Relaxed structures from a DFT study of an N vacancy near the interface of Si3N4 on Si(001)

They can include metastable forms and reference structures, such as a clean host or a free molecule. Learned potentials proposed many of the starting structures, and made any amorphous part.

A periodic cell (H18N71Si163, net moment 1 μB), relaxed in r2SCAN:
252
Lattice="11.5491 0 0 0 11.5491 0 0.5542 0.4135 28.1478" pbc="T T T"
Si 6.561 8.975 0.004
N 11.422 5.058 0.083
N 6.564 10.663 0.113
H 0.101 6.035 0.227
N 4.053 3.97 0.44
N 4.159 0.248 0.576
Si 9.719 0.471 0.781
Si 9.928 4.591 0.943
Si 9.709 8.489 0.933
Si 2.499 3.484 1.125
Si 5.664 3.826 1.174
Si 2.551 11.538 1.232
Si 2.824 7.739 1.32
Si 5.653 11.432 1.4
Si 5.224 7.853 1.524
Si 9.973 2.389 2.2
Si 2.134 5.677 2.338
Si 9.769 6.409 2.364
Si 5.894 5.824 2.491
Si 9.633 10.21 2.475
Si 6.005 1.941 2.552
Si 2.168 9.648 2.573
Si 2.278 1.831 2.695
Si 5.722 9.69 2.919
Si 8.043 2.171 3.714
Si 0.186 6.058 3.691
Si 0.207 2.158 3.776
Si 7.878 6.055 3.764
Si 0.099 9.884 3.76
Si 3.977 5.775 3.879
Si 7.828 9.853 3.947
Si 4.16 1.94 4.041
Si 3.847 9.74 4.214
Si 0.184 4.112 5.112
Si 7.932 4.082 5.117
Si 0.169 7.925 5.142
Si 0.168 0.229 5.187
Si 7.897 0.276 5.222
Si 7.855 7.888 5.24
Si 4.053 3.931 5.299
Si 3.958 7.7 5.315
Si 4.012 0.129 5.486
Si 9.831 4.054 6.52
Si 9.813 0.179 6.598
Si 2.07 4.024 6.565
Si 6.023 4.024 6.567
Si 2.026 7.842 6.611
Si 5.935 7.833 6.602
Si 9.81 7.854 6.554
Si 2.018 0.201 6.684
Si 6.016 0.182 6.685
Si 9.812 2.144 7.925
Si 9.813 5.942 7.943
Si 2.043 2.145 7.994
Si 5.974 2.137 7.992
Si 2.059 5.925 7.964
Si 5.967 5.923 7.966
Si 5.975 9.749 7.978
Si 2.073 9.763 7.974
Si 9.809 9.765 7.952
Si 4.007 2.136 9.318
Si 7.909 2.135 9.327
Si 4.01 5.942 9.297
Si 7.888 5.933 9.321
Si 11.714 5.92 9.343
Si 7.889 9.724 9.343
Si 4.023 9.756 9.312
Si 11.689 2.139 9.357
Si 11.72 9.731 9.352
Si 4.017 0.155 10.616
Si 7.892 0.163 10.612
Si 11.721 0.158 10.631
Si 7.871 4.048 10.729
Si 3.992 4.058 10.701
Si 4.014 7.83 10.711
Si 7.877 7.803 10.746
Si 11.715 4.048 10.753
Si 11.731 7.806 10.754
Si 5.958 0.184 11.943
Si 9.804 11.644 11.972
Si 2.099 11.714 11.978
Si 2.104 4.07 12.121
Si 5.908 4.062 12.07
Si 9.793 4.057 12.1
Si 2.117 7.808 12.139
Si 5.923 7.798 12.106
Si 9.802 7.759 12.119
Si 9.805 2.036 13.261
Si 5.878 2.088 13.329
Si 5.992 9.822 13.299
Si 2.151 2.076 13.352
Si 9.8 9.733 13.366
Si 2.054 9.818 13.369
Si 2.122 5.924 13.639
Si 5.883 5.896 13.583
Si 9.797 5.896 13.611
Si 7.859 1.981 14.535
Si 11.735 1.997 14.581
Si 4.052 9.983 14.579
Si 7.883 9.685 14.71
Si 4.02 2.145 14.814
Si 11.681 9.723 14.773
Si 7.814 5.824 14.951
Si 11.737 5.909 15.038
Si 4.023 5.919 15.136
Si 7.875 11.675 15.92
Si 4.081 8.215 16.016
Si 11.615 11.708 16.009
Si 7.915 3.703 16.078
Si 11.756 3.748 16.095
Si 4.018 11.766 16.148
Si 7.801 7.831 16.209
Si 11.716 7.944 16.364
Si 4.048 3.786 16.564
Si 9.692 0.587 17.326
Si 9.849 3.074 17.276
Si 2.271 8.651 17.423
Si 1.966 11.725 17.408
Si 6.059 11.681 17.414
Si 5.907 8.518 17.475
H 9.456 9.671 17.536
Si 6.227 3.184 17.647
Si 9.638 8.185 17.637
Si 1.896 3.273 17.707
N 6.066 10.115 18.191
N 1.853 10.2 18.289
N 1.744 1.612 18.444
N 6.334 1.53 18.458
N 2.801 7.416 18.544
N 5.684 7.351 18.729
N 9.897 3.94 18.849
H 6.408 6.64 18.774
H 11.664 7.055 18.836
N 6.719 4.348 18.897
N 1.425 4.469 18.924
H 6.661 10.099 19.029
N 4.086 5.088 19.433
Si 4.215 6.823 19.403
Si 1.385 7.26 19.533
Si 9.788 11.121 19.542
Si 8.303 4.08 19.622
Si 11.431 4.169 19.74
N 10.867 9.735 19.838
N 10.783 0.893 19.929
Si 1.046 10.07 19.89
Si 0.877 1.325 19.983
H 10.167 1.685 20.084
Si 9.779 8.264 20.125
Si 6.534 1.624 20.246
Si 5.459 4.292 20.165
Si 2.548 4.847 20.256
N 8.384 11.009 20.428
N 1.626 8.668 20.537
N 7.871 2.68 20.594
N 0.619 2.851 20.648
N 5.191 2.7 20.665
N 1.808 6.279 20.814
N 1.546 11.482 20.824
H 3.957 10.174 20.898
N 8.519 5.107 20.999
N 4.195 7.174 21.182
N 11.085 4.951 21.262
H 6.082 8.473 21.403
Si 8.257 9.642 21.418
N 5.973 0.589 21.547
Si 9.834 6.147 21.547
Si 2.6 7.696 21.521
N 5.857 5.118 21.641
H 6.594 5.811 21.58
N 6.564 9.332 21.645
N 3.166 4.348 21.811
Si 8.388 3.647 21.936
N 3.952 10.394 21.894
Si 11.309 3.384 22.015
Si 4.896 1.835 22.127
Si 4.346 5.693 22.19
Si 2.638 11.478 22.219
N 3.18 1.577 22.331
N 9.819 2.742 22.347
Si 5.649 10.61 22.283
H 11.639 8.896 22.495
Si 2.531 3.101 22.832
H 11.036 11.588 22.794
N 11.299 8.063 22.966
N 2.411 8.084 23.099
N 0.855 3.009 23.221
N 8.939 9.643 23.162
N 9.327 6.5 23.282
N 8.057 3.883 23.637
Si 9.78 8.189 23.718
N 5.436 2.085 23.805
N 2.083 10.857 23.802
N 10.891 11.576 23.803
N 8.205 0.999 23.862
Si 9.111 2.449 23.867
N 4.24 5.956 23.891
Si 1.071 7.454 23.882
N 1.349 5.81 24.049
N 6.003 10.868 24.008
Si 9.216 11.132 24.14
H 4.418 7.932 24.275
Si 2.652 9.26 24.295
Si 6.571 0.92 24.428
N 3.08 3.55 24.377
Si 8.437 5.413 24.38
H 0.594 5.279 24.47
Si 2.826 5.232 24.711
N 4.279 8.843 24.704
Si 11.992 2.756 24.838
N 7.063 6.348 24.831
Si 0.794 11.567 24.765
N 10.279 2.555 25.046
Si 5.524 5.655 24.985
Si 4.472 2.825 25.062
N 1.368 8.446 25.284
Si 5.531 9.808 25.28
N 1.29 1.501 25.548
N 10.072 8.448 25.478
N 5.261 4.163 25.778
N 8.808 10.886 25.834
N 11.959 4.107 25.892
N 9.144 4.975 25.942
N 11.887 10.732 26.133
N 6.57 1.04 26.184
Si 10.305 3.786 26.196
Si 11.634 9.056 26.217
N 3.928 1.76 26.314
N 6.977 8.879 26.261
Si 8.813 9.269 26.305
Si 6.784 7.112 26.396
N 2.824 5.371 26.459
N 5.215 6.545 26.53
N 4.745 10.601 26.541
Si 2.31 1.738 26.936
Si 8.002 0.422 27.009
Si 5.037 0.661 26.995
Si 4.456 5.096 27.039
H 4.018 10.07 27
Si 1.432 4.605 27.14
H 10.189 3.31 27.577
Si 8.601 5.132 27.62
N 7.791 6.62 27.656
Si 12.003 11.082 27.807
N 9.036 1.35 27.9
N 2.068 3.212 27.93
H 8.396 7.351 28.023
H 2.986 8.328 28.04
N 8.846 9.03 28.024
N 11.598 9.251 27.998
N 2.038 11.903 27.996
H 7.786 3.013 28.085
N 7.446 3.981 28.138

A periodic cell (H18N71Si163, charge +1), relaxed in r2SCAN:
252
Lattice="11.5491 0 0 0 11.5491 0 0.5542 0.4135 28.1478" pbc="T T T"
N 6.834 3.534 0.001
N 11.368 5.026 0.049
Si 6.524 8.946 0.046
N 6.519 10.635 0.127
H 0.063 5.997 0.207
N 4.008 3.947 0.448
N 4.121 0.222 0.584
Si 9.677 0.459 0.791
Si 9.901 4.557 0.959
Si 9.679 8.459 0.975
Si 2.451 3.469 1.134
Si 5.618 3.806 1.193
Si 2.792 7.732 1.342
Si 2.513 11.522 1.251
Si 5.615 11.417 1.419
Si 5.187 7.835 1.558
Si 9.951 2.373 2.211
Si 2.105 5.669 2.349
Si 9.752 6.382 2.373
Si 5.869 5.807 2.507
Si 9.61 10.207 2.484
Si 5.974 1.929 2.568
Si 2.144 9.644 2.595
Si 2.248 1.82 2.706
Si 5.7 9.683 2.939
Si 8.021 2.173 3.721
Si 0.169 6.063 3.71
Si 0.186 2.163 3.793
Si 7.859 6.052 3.775
Si 0.08 9.893 3.781
Si 3.953 5.777 3.893
Si 7.811 9.86 3.963
Si 4.133 1.945 4.054
Si 3.827 9.744 4.234
Si 0.18 4.119 5.126
Si 7.924 4.085 5.125
Si 0.16 0.24 5.205
Si 7.887 0.287 5.232
Si 0.162 7.934 5.156
Si 7.85 7.894 5.245
Si 4.043 3.937 5.312
Si 3.946 7.707 5.328
Si 4.002 0.139 5.5
Si 9.825 4.072 6.529
Si 9.805 0.2 6.612
Si 2.068 4.046 6.585
Si 6.018 4.043 6.574
Si 2.024 7.857 6.631
Si 5.932 7.854 6.606
Si 9.805 7.871 6.565
Si 2.014 0.223 6.703
Si 6.01 0.209 6.695
Si 9.816 2.169 7.936
Si 2.054 2.171 8.015
Si 5.979 2.165 8.005
Si 2.074 5.946 7.989
Si 5.981 5.95 7.967
Si 9.82 5.962 7.951
Si 2.08 9.785 7.987
Si 5.983 9.776 7.981
Si 9.812 9.786 7.959
Si 4.022 2.178 9.344
Si 7.916 2.171 9.34
Si 4.043 5.982 9.315
Si 7.896 5.964 9.326
Si 4.038 9.801 9.318
Si 11.696 2.175 9.37
Si 11.722 5.95 9.353
Si 7.896 9.762 9.351
Si 11.727 9.766 9.359
Si 4.045 0.194 10.636
Si 7.91 0.202 10.624
Si 11.736 0.195 10.638
Si 4.041 4.108 10.73
Si 7.891 4.089 10.74
Si 7.895 7.839 10.746
Si 4.057 7.885 10.721
Si 11.731 4.086 10.769
Si 11.747 7.841 10.756
Si 2.117 0.22 11.981
Si 5.987 0.225 11.968
Si 9.824 11.701 11.982
Si 2.135 4.144 12.118
Si 5.96 4.096 12.12
Si 9.805 4.106 12.114
Si 9.816 7.809 12.116
Si 2.149 7.865 12.119
Si 5.966 7.864 12.133
Si 9.837 2.091 13.281
Si 2.216 2.151 13.328
Si 5.945 2.108 13.383
Si 9.822 9.783 13.362
Si 2.099 9.862 13.358
Si 6.06 9.887 13.353
Si 2.151 6.007 13.635
Si 5.914 5.965 13.606
Si 9.813 5.959 13.617
Si 11.801 2.142 14.54
Si 7.933 2.007 14.616
Si 4.091 10.004 14.575
Si 11.708 9.781 14.736
Si 4.055 2.176 14.824
Si 7.972 9.8 14.785
Si 7.847 5.938 14.976
Si 11.755 6.037 15.024
Si 4.041 5.959 15.137
Si 11.821 0.249 15.881
Si 4.095 8.239 16.016
Si 7.878 3.807 16.065
Si 11.825 3.9 16.078
Si 8.039 11.741 16.121
Si 4.118 11.777 16.134
Si 7.815 7.952 16.278
Si 11.704 8.06 16.393
Si 4.057 3.823 16.569
Si 10.049 0.963 17.206
Si 9.865 3.357 17.183
Si 2.275 8.639 17.408
Si 2.076 11.704 17.35
Si 5.881 8.557 17.507
Si 6.11 11.701 17.45
Si 6.213 3.235 17.656
Si 1.912 3.303 17.713
Si 9.621 8.272 17.777
H 9.354 9.854 18.069
N 6.006 10.148 18.252
N 1.844 10.204 18.274
N 1.764 1.597 18.37
N 6.305 1.575 18.47
N 2.8 7.375 18.515
N 5.667 7.374 18.748
N 9.825 4.053 18.82
H 11.682 7.084 18.846
N 6.684 4.376 18.933
H 6.439 6.726 18.869
N 10.549 0.622 19.028
N 1.388 4.347 19.049
H 6.447 10.08 19.173
Si 4.209 6.814 19.411
N 4.05 5.085 19.452
Si 1.413 7.267 19.536
H 10.015 1.335 19.551
Si 8.258 4.089 19.652
Si 11.336 4.093 19.742
Si 9.793 10.716 19.682
Si 0.809 1.219 19.758
Si 1.093 10.016 19.877
N 10.947 9.524 20.001
Si 6.451 1.669 20.236
Si 5.418 4.295 20.183
Si 2.52 4.858 20.288
Si 9.8 8.069 20.274
N 11.718 2.556 20.477
N 1.764 8.677 20.514
N 7.83 2.656 20.578
N 5.125 2.707 20.681
N 8.537 10.959 20.67
N 1.769 6.285 20.833
N 1.374 11.483 20.783
H 3.904 10.162 20.852
N 8.507 5.043 21.072
N 4.192 7.132 21.206
N 11.084 4.801 21.302
N 5.94 0.577 21.511
Si 2.614 7.671 21.549
H 6.058 8.429 21.533
H 6.561 5.776 21.634
Si 9.849 6.011 21.646
N 6.525 9.33 21.583
Si 8.249 9.525 21.565
N 5.83 5.075 21.674
N 3.111 4.319 21.823
N 3.891 10.4 21.843
Si 11.198 3.185 21.977
Si 8.329 3.563 21.973
Si 4.852 1.806 22.131
Si 4.317 5.652 22.219
Si 2.564 11.465 22.206
N 3.13 1.548 22.291
Si 5.599 10.604 22.26
N 9.716 2.606 22.384
H 11.581 8.906 22.597
Si 2.488 3.06 22.834
H 10.969 11.495 22.822
N 11.26 8.024 22.987
N 0.805 2.879 23.145
N 2.377 8.058 23.112
N 8.878 9.536 23.255
N 9.35 6.401 23.352
N 8.003 3.812 23.672
N 5.378 2.034 23.804
Si 9.763 8.098 23.8
N 2.022 10.823 23.774
N 10.832 11.492 23.829
N 8.148 0.925 23.902
Si 9.045 2.377 23.922
N 4.205 5.915 23.906
Si 1.046 7.415 23.897
N 1.317 5.769 24.03
N 5.942 10.824 23.99
Si 9.164 11.068 24.202
H 4.364 7.881 24.306
Si 2.614 9.233 24.31
Si 6.511 0.868 24.448
N 3.019 3.504 24.377
Si 8.403 5.33 24.434
H 0.561 5.241 24.457
Si 2.787 5.193 24.719
N 4.241 8.809 24.701
Si 11.962 2.708 24.806
N 7.039 6.296 24.84
Si 0.747 11.524 24.781
Si 5.494 5.611 25.002
N 10.253 2.499 25.054
Si 4.418 2.781 25.073
N 1.334 8.413 25.293
Si 5.495 9.767 25.29
N 1.255 1.461 25.536
N 10.049 8.392 25.534
N 5.209 4.118 25.778
N 11.941 4.069 25.846
N 8.775 10.834 25.88
N 9.109 4.89 25.978
N 6.52 0.993 26.192
Si 10.299 3.724 26.218
N 11.868 10.69 26.152
N 3.88 1.717 26.316
N 6.942 8.838 26.272
Si 11.612 9.017 26.259
Si 6.754 7.074 26.412
Si 8.779 9.218 26.355
N 2.785 5.341 26.456
N 5.184 6.503 26.531
N 4.695 10.565 26.537
Si 2.263 1.704 26.946
Si 4.989 0.621 27.013
Si 4.414 5.061 27.049
H 3.996 10.017 27.021
Si 7.958 11.938 27.038
Si 1.39 4.568 27.126
H 10.264 3.264 27.604
Si 8.565 5.081 27.653
N 7.772 6.58 27.656
Si 11.962 11.06 27.83
N 8.992 1.337 27.901
N 2.026 3.184 27.924
N 11.563 9.227 28.026
N 1.998 11.878 28.01
H 7.732 2.979 28.108
H 8.353 7.31 28.058
H 2.964 8.333 28.058
N 8.805 8.992 28.066

A periodic cell (H18N71Si163, charge -1), relaxed in r2SCAN:
252
Lattice="11.5491 0 0 0 11.5491 0 0.5542 0.4135 28.1478" pbc="T T T"
N 6.851 3.544 0.036
Si 6.553 8.962 0.032
N 11.397 5.041 0.082
N 6.546 10.651 0.134
H 0.084 6.013 0.244
N 4.025 3.963 0.455
N 4.144 0.247 0.579
Si 9.705 0.474 0.8
Si 9.918 4.566 0.968
Si 9.711 8.482 0.967
Si 2.468 3.479 1.131
Si 5.625 3.816 1.209
Si 2.535 11.538 1.236
Si 2.811 7.736 1.327
Si 5.633 11.427 1.416
Si 5.207 7.847 1.541
Si 9.965 2.381 2.219
Si 2.117 5.675 2.341
Si 9.767 6.397 2.37
Si 5.878 5.821 2.506
Si 9.629 10.214 2.485
Si 5.982 1.931 2.574
Si 2.158 9.65 2.574
Si 2.26 1.825 2.699
Si 5.708 9.687 2.931
Si 8.03 2.169 3.721
Si 0.179 6.062 3.7
Si 0.197 2.156 3.791
Si 7.871 6.055 3.766
Si 0.096 9.888 3.769
Si 3.96 5.778 3.886
Si 7.82 9.853 3.951
Si 4.139 1.938 4.053
Si 3.834 9.739 4.221
Si 0.182 4.115 5.112
Si 7.928 4.085 5.115
Si 0.167 7.929 5.144
Si 0.166 0.228 5.195
Si 7.891 0.274 5.224
Si 7.851 7.889 5.24
Si 4.045 3.933 5.3
Si 3.946 7.703 5.319
Si 4.002 0.127 5.492
Si 9.828 4.062 6.517
Si 9.809 0.18 6.599
Si 2.063 4.032 6.566
Si 6.02 4.033 6.559
Si 2.021 7.845 6.617
Si 5.93 7.837 6.601
Si 9.809 7.86 6.553
Si 2.013 0.202 6.692
Si 6.011 0.186 6.684
Si 9.817 2.151 7.915
Si 9.817 5.949 7.938
Si 5.982 2.148 7.978
Si 2.043 2.152 7.988
Si 2.058 5.93 7.965
Si 5.969 5.929 7.962
Si 2.071 9.765 7.978
Si 5.974 9.754 7.975
Si 9.81 9.768 7.952
Si 7.916 2.147 9.313
Si 4.016 2.15 9.294
Si 4.013 5.948 9.294
Si 7.892 5.943 9.313
Si 11.716 5.927 9.343
Si 7.889 9.734 9.34
Si 4.024 9.767 9.31
Si 11.692 2.146 9.351
Si 11.721 9.74 9.354
Si 4.03 0.18 10.595
Si 7.902 0.18 10.599
Si 11.727 0.169 10.628
Si 4.007 4.058 10.688
Si 7.894 4.059 10.715
Si 11.723 4.054 10.746
Si 4.023 7.838 10.706
Si 7.88 7.811 10.741
Si 11.735 7.812 10.752
Si 5.965 0.21 11.921
Si 2.119 0.196 11.956
Si 5.931 4.072 12.043
Si 9.808 11.661 11.965
Si 2.118 4.064 12.104
Si 9.808 4.059 12.099
Si 2.128 7.821 12.13
Si 5.929 7.816 12.106
Si 9.803 7.771 12.111
Si 9.821 2.043 13.273
Si 5.903 2.112 13.313
Si 2.094 9.851 13.332
Si 6.002 9.86 13.28
Si 2.149 2.085 13.364
Si 9.807 9.748 13.351
Si 2.151 5.914 13.608
Si 5.903 5.894 13.563
Si 9.818 5.905 13.601
Si 7.871 1.989 14.537
Si 11.732 1.987 14.616
Si 4.073 10.014 14.573
Si 7.886 9.709 14.69
Si 11.722 9.758 14.701
Si 4.044 2.187 14.782
Si 7.83 5.828 14.93
Si 11.778 5.909 14.999
Si 4.047 5.909 15.112
Si 7.872 11.689 15.937
Si 4.181 8.201 15.958
Si 11.627 11.678 16.042
Si 4.039 0.284 16.12
Si 7.899 3.712 16.076
Si 11.725 3.762 16.11
Si 7.844 7.842 16.167
Si 11.863 7.977 16.235
Si 4.012 3.787 16.576
Si 9.811 3.094 17.306
H 9.589 9.703 17.255
Si 9.676 0.574 17.362
Si 9.801 8.219 17.38
Si 2.419 8.665 17.365
Si 6.052 11.699 17.403
Si 2.009 11.767 17.375
Si 5.964 8.516 17.458
Si 6.199 3.216 17.639
Si 1.818 3.267 17.744
N 6.074 10.125 18.177
N 2.209 10.239 18.225
N 1.607 1.598 18.464
N 6.308 1.552 18.466
N 2.842 7.425 18.518
H 11.749 7.133 18.704
N 5.701 7.382 18.74
N 9.826 4 18.852
N 6.676 4.352 18.92
H 6.487 6.771 18.934
N 1.373 4.475 18.96
H 6.629 10.062 19.034
N 11.256 9.773 19.328
N 4.053 5.11 19.433
Si 4.228 6.84 19.397
Si 1.415 7.334 19.503
Si 9.957 10.884 19.472
Si 8.259 4.117 19.656
Si 1.325 10.131 19.744
Si 11.347 4.227 19.761
Si 10.143 8.36 19.775
Si 0.73 1.298 20.027
N 10.643 0.702 20.237
Si 6.441 1.727 20.227
Si 5.409 4.319 20.171
Si 2.505 4.898 20.251
N 8.995 9.64 20.329
H 9.989 1.468 20.372
N 1.74 8.732 20.507
N 7.831 2.689 20.616
N 0.437 2.844 20.622
N 5.109 2.73 20.684
N 1.779 6.337 20.794
N 1.608 11.518 20.782
H 3.988 10.225 20.906
N 8.45 5.129 21.048
N 4.199 7.173 21.19
N 10.992 5.031 21.268
H 5.917 8.554 21.352
N 6.008 0.611 21.52
Si 2.613 7.718 21.518
H 6.556 5.804 21.606
Si 9.677 6.307 21.602
N 5.821 5.106 21.659
Si 8.223 8.938 21.746
N 6.517 9.295 21.713
N 3.108 4.38 21.809
N 3.975 10.438 21.904
Si 11.239 3.459 22.019
Si 8.339 3.668 21.98
Si 4.887 1.835 22.148
Si 4.316 5.697 22.204
Si 2.638 11.497 22.218
Si 5.675 10.636 22.302
N 3.173 1.594 22.357
N 9.772 2.77 22.376
H 11.559 8.917 22.572
Si 2.502 3.119 22.828
H 10.975 11.584 22.804
N 11.267 8.044 23.004
N 2.401 8.095 23.096
N 0.82 3.03 23.195
N 8.866 9.517 23.356
N 9.408 6.384 23.454
N 7.998 3.842 23.692
N 5.432 2.074 23.816
Si 9.783 8.084 23.842
N 2.073 10.859 23.796
N 10.859 11.514 23.816
N 8.203 0.961 23.882
Si 9.088 2.43 23.891
N 4.231 5.956 23.907
Si 1.069 7.457 23.885
N 6.01 10.874 24.023
N 1.348 5.816 24.052
Si 9.19 11.08 24.202
H 4.421 7.939 24.259
Si 2.651 9.266 24.296
N 3.063 3.552 24.375
H 0.576 5.286 24.442
Si 6.571 0.919 24.458
Si 8.433 5.344 24.464
Si 2.815 5.234 24.724
N 4.281 8.844 24.699
Si 11.977 2.757 24.82
Si 0.774 11.549 24.767
N 7.064 6.313 24.872
Si 5.513 5.646 25.005
N 10.27 2.526 25.059
Si 4.45 2.819 25.065
N 1.377 8.449 25.292
Si 5.536 9.799 25.287
N 1.274 1.496 25.529
N 10.101 8.4 25.582
N 5.235 4.153 25.79
N 11.946 4.103 25.878
N 8.81 10.868 25.896
N 9.106 4.882 26.023
N 11.886 10.722 26.148
N 6.564 1.038 26.207
Si 10.309 3.732 26.242
N 3.911 1.747 26.31
N 6.98 8.858 26.287
Si 11.652 9.042 26.257
Si 6.78 7.091 26.427
Si 8.822 9.245 26.356
N 2.807 5.369 26.47
N 4.743 10.594 26.543
N 5.203 6.536 26.551
Si 2.29 1.731 26.929
Si 7.99 0.412 27.048
Si 5.024 0.656 27.004
H 4.023 10.057 27.007
Si 1.41 4.597 27.136
Si 4.436 5.09 27.055
H 10.294 3.265 27.629
Si 8.575 5.092 27.677
N 7.787 6.596 27.686
Si 11.989 11.085 27.822
N 9.009 1.36 27.931
N 2.049 3.204 27.924
H 2.983 8.33 28.045
N 11.604 9.259 28.033
N 2.025 11.903 27.996
H 7.75 2.99 28.133
H 8.385 7.325 28.065
N 8.835 9.013 28.072
